Relaxed surfaces of TaTiMn6 (Fm-3m)

Miller indices refer to the conventional cell with roughly a = 7.4 Å. A slab's termination, or an adsorbate's site, needn't be the most stable one. Unless it was free, the lattice is the bulk crystal's, which may come from another functional.

A (100) slab (18 Mn, 3 Ta and 3 Ti atoms, net moment 56.1 μB), relaxed in r2SCAN with the first 8 atoms held:
24
Lattice="5.4754 0 0 0 5.4754 0 0 0 24.5792" pbc="T T F"
Ti 0 0 11.322
Mn 2.738 0 11.322
Mn 0 2.738 11.322
Ta 2.738 2.738 11.322
Mn 1.369 1.369 13.258
Mn 4.107 1.369 13.258
Mn 1.369 4.107 13.258
Mn 4.107 4.107 13.258
Mn 2.738 0 7.515
Mn 0 2.738 7.515
Ta 0 0 7.599
Ti 2.738 2.738 7.566
Mn 1.369 1.369 9.387
Mn 4.106 1.369 9.387
Mn 1.369 4.106 9.387
Mn 4.106 4.106 9.387
Ta 0 0 15.232
Mn 2.738 0 15.193
Mn 0 2.738 15.193
Ti 2.738 2.738 15.231
Mn 1.373 1.373 17.183
Mn 4.102 1.373 17.183
Mn 1.373 4.102 17.183
Mn 4.102 4.102 17.183

A (111) slab (18 Mn, 3 Ta and 3 Ti atoms, net moment 53.5 μB), relaxed in r2SCAN with the first 8 atoms held:
24
Lattice="5.4754 0 0 -2.7377 4.7418 0 0 0 26.0766" pbc="T T F"
Mn 0 1.581 11.921
Ti 2.738 1.581 11.921
Mn -1.369 3.952 11.921
Mn 1.369 3.952 11.921
Mn 1.369 0.79 14.156
Mn 4.107 0.79 14.156
Ta 0 3.161 14.156
Mn 2.738 3.161 14.156
Mn 1.378 0.796 7.374
Mn 4.097 0.796 7.374
Mn 2.738 3.151 7.374
Ti 0 3.161 7.667
Ta 0 0 9.625
Mn 2.738 0 9.691
Mn -1.369 2.371 9.691
Mn 1.369 2.371 9.691
Mn -1.365 2.373 16.383
Mn 1.365 2.373 16.383
Mn 0 4.737 16.383
Ti 0 0 16.478
Ta 2.738 1.581 18.406
Mn 0 1.591 18.715
Mn -1.36 3.946 18.715
Mn 1.36 3.946 18.715

A (110) slab (24 Mn, 4 Ta and 4 Ti atoms, net moment 74 μB), relaxed in r2SCAN with the first 12 atoms held:
32
Lattice="5.4754 0 0 0 7.7434 0 0 0 25.8508" pbc="T T F"
Mn 0 0 11.557
Ti 2.738 0 11.557
Mn 0 3.872 11.557
Ta 2.738 3.872 11.557
Mn 1.369 1.936 12.925
Mn 4.107 1.936 12.925
Mn 1.369 5.808 12.925
Mn 4.107 5.808 12.925
Ta 0 0 14.294
Mn 2.738 0 14.294
Ti 0 3.872 14.294
Mn 2.738 3.872 14.294
Mn 1.471 1.902 7.397
Mn 1.471 5.841 7.397
Mn 2.813 0 8.828
Mn 2.749 3.872 8.81
Ta 0.113 0 8.934
Ti 0.118 3.872 8.905
Mn 4.145 1.941 10.139
Mn 4.145 5.802 10.139
Mn 1.373 1.938 10.203
Mn 1.373 5.805 10.203
Mn 4.111 1.933 15.648
Mn 4.111 5.81 15.648
Mn 1.407 1.93 15.712
Mn 1.407 5.813 15.712
Ti 2.855 0 16.946
Ta 2.851 3.872 16.916
Mn 0.011 0 17.041
Mn 0.075 3.872 17.023
Mn 4.209 1.969 18.454
Mn 4.209 5.774 18.454

A (311) slab (30 Mn, 5 Ta and 5 Ti atoms, net moment 90.6 μB), relaxed in r2SCAN with the first 16 atoms held:
40
Lattice="5.4754 0 0 -2.7377 9.0799 0 0 0 25.4062" pbc="T T F"
Mn 0 4.127 10.952
Ta 2.738 4.127 10.952
Mn -1.369 8.667 10.952
Mn 1.369 8.667 10.952
Mn 1.369 2.064 12.119
Mn 4.107 2.064 12.119
Ti 0 6.604 12.119
Mn 2.738 6.604 12.119
Ta 0 0 13.287
Mn 2.738 0 13.287
Mn -1.369 4.54 13.287
Mn 1.369 4.54 13.287
Mn 0 2.476 14.454
Ti 2.738 2.476 14.454
Mn -1.369 7.016 14.454
Mn 1.369 7.016 14.454
Mn 1.365 1.295 7.448
Mn 4.111 1.295 7.448
Mn 0 5.795 7.459
Ti 2.738 5.817 7.558
Mn 1.388 3.734 8.595
Mn 4.088 3.734 8.595
Mn 2.738 8.227 8.644
Ta 0 8.269 8.666
Ti 0 1.618 9.755
Mn 2.738 1.638 9.787
Mn -1.382 6.185 9.763
Mn 1.382 6.185 9.763
Mn 1.375 0.423 15.629
Mn 4.1 0.423 15.629
Ta 0 4.962 15.63
Mn 2.738 4.977 15.629
Ti 2.738 7.443 16.714
Mn 1.394 2.88 16.791
Mn 4.081 2.88 16.791
Mn 0 7.448 16.751
Ta 2.738 0.781 17.735
Mn 0 0.852 17.983
Mn -1.363 5.328 17.955
Mn 1.363 5.328 17.955

A (210) slab (36 Mn, 6 Ta and 6 Ti atoms, net moment 110.2 μB), relaxed in r2SCAN with the first 16 atoms held:
48
Lattice="7.7434 0 0 -3.8717 8.6573 0 0 0 24.4231" pbc="T T F"
Mn 0 2.597 10.913
Mn 3.872 2.597 10.913
Mn -1.936 6.926 10.913
Mn 1.936 6.926 10.913
Ta 0 0 11.779
Ti 3.872 0 11.779
Mn -1.936 4.329 11.779
Mn 1.936 4.329 11.779
Mn 1.936 1.731 12.644
Mn 5.808 1.731 12.644
Mn 0 6.06 12.644
Mn 3.872 6.06 12.644
Ti 0 3.463 13.51
Ta 3.872 3.463 13.51
Mn -1.936 7.792 13.51
Mn 1.936 7.792 13.51
Mn 1.954 0.083 7.428
Mn 5.789 0.083 7.428
Mn 0 4.392 7.427
Mn 3.872 4.356 7.437
Mn -1.95 6.077 8.324
Mn 1.95 6.077 8.324
Ti 0 1.751 8.477
Ta 3.872 1.759 8.484
Mn 1.926 3.444 9.147
Mn 5.817 3.444 9.147
Mn 0 7.778 9.165
Mn 3.872 7.793 9.154
Mn 1.929 0.884 10.05
Mn 5.814 0.884 10.05
Ti 3.872 5.186 10.046
Ta 0 5.193 10.053
Mn 0 0.892 14.368
Mn 3.872 0.89 14.375
Mn -1.928 5.219 14.379
Mn 1.928 5.219 14.379
Ti 3.872 6.95 15.235
Mn 1.936 2.623 15.299
Mn 5.807 2.623 15.299
Ta 0 6.965 15.285
Mn 1.938 0.049 16.031
Mn 5.806 0.049 16.031
Mn 0 4.311 16.129
Mn 3.872 4.306 16.123
Ta 0 1.71 16.738
Ti 3.872 1.686 16.821
Mn -1.949 6.077 17.076
Mn 1.949 6.077 17.076

A (211) slab (42 Mn, 7 Ta and 7 Ti atoms, net moment 126.8 μB), relaxed in r2SCAN with the first 20 atoms held:
56
Lattice="5.4754 0 0 0 13.4119 0 0 0 25.9643" pbc="T T F"
Mn 0 4.471 11.402
Ta 2.738 4.471 11.402
Mn 0 11.177 11.402
Ti 2.738 11.177 11.402
Mn 1.369 2.235 12.192
Mn 4.107 2.235 12.192
Mn 1.369 8.941 12.192
Mn 4.107 8.941 12.192
Ta 0 0 12.982
Mn 2.738 0 12.982
Ti 0 6.706 12.982
Mn 2.738 6.706 12.982
Mn 1.369 4.471 13.772
Mn 4.107 4.471 13.772
Mn 1.369 11.177 13.772
Mn 4.107 11.177 13.772
Mn 0 2.235 14.563
Ti 2.738 2.235 14.563
Mn 0 8.941 14.563
Ta 2.738 8.941 14.563
Mn 1.373 2.34 7.462
Mn 4.103 2.34 7.462
Mn 0 13.393 8.122
Mn 0 6.716 8.248
Ta 2.738 0.129 8.416
Ti 2.738 6.754 8.357
Mn 1.39 4.511 9.021
Mn 4.085 4.511 9.021
Mn 1.375 11.146 8.959
Mn 4.101 11.146 8.959
Ti 0 2.187 9.769
Mn 2.738 2.256 9.838
Ta 0 8.912 9.888
Mn 2.738 8.909 9.886
Mn 1.383 6.702 10.594
Mn 4.092 6.702 10.594
Mn 1.376 13.409 10.608
Mn 4.099 13.409 10.608
Mn 1.372 0.009 15.357
Mn 4.103 0.009 15.357
Mn 1.386 6.705 15.366
Mn 4.089 6.705 15.366
Ti 0 11.229 16.043
Mn 2.738 4.448 16.136
Mn 2.738 11.217 16.062
Ta 0 4.501 16.176
Mn 1.395 2.198 16.927
Mn 4.08 2.198 16.927
Mn 1.376 8.979 17.005
Mn 4.1 8.979 17.005
Ta 2.738 13.373 17.499
Ti 2.738 6.554 17.571
Mn 0 0.004 17.75
Mn 0 6.715 17.839
Mn 1.374 4.362 18.508
Mn 4.101 4.362 18.508
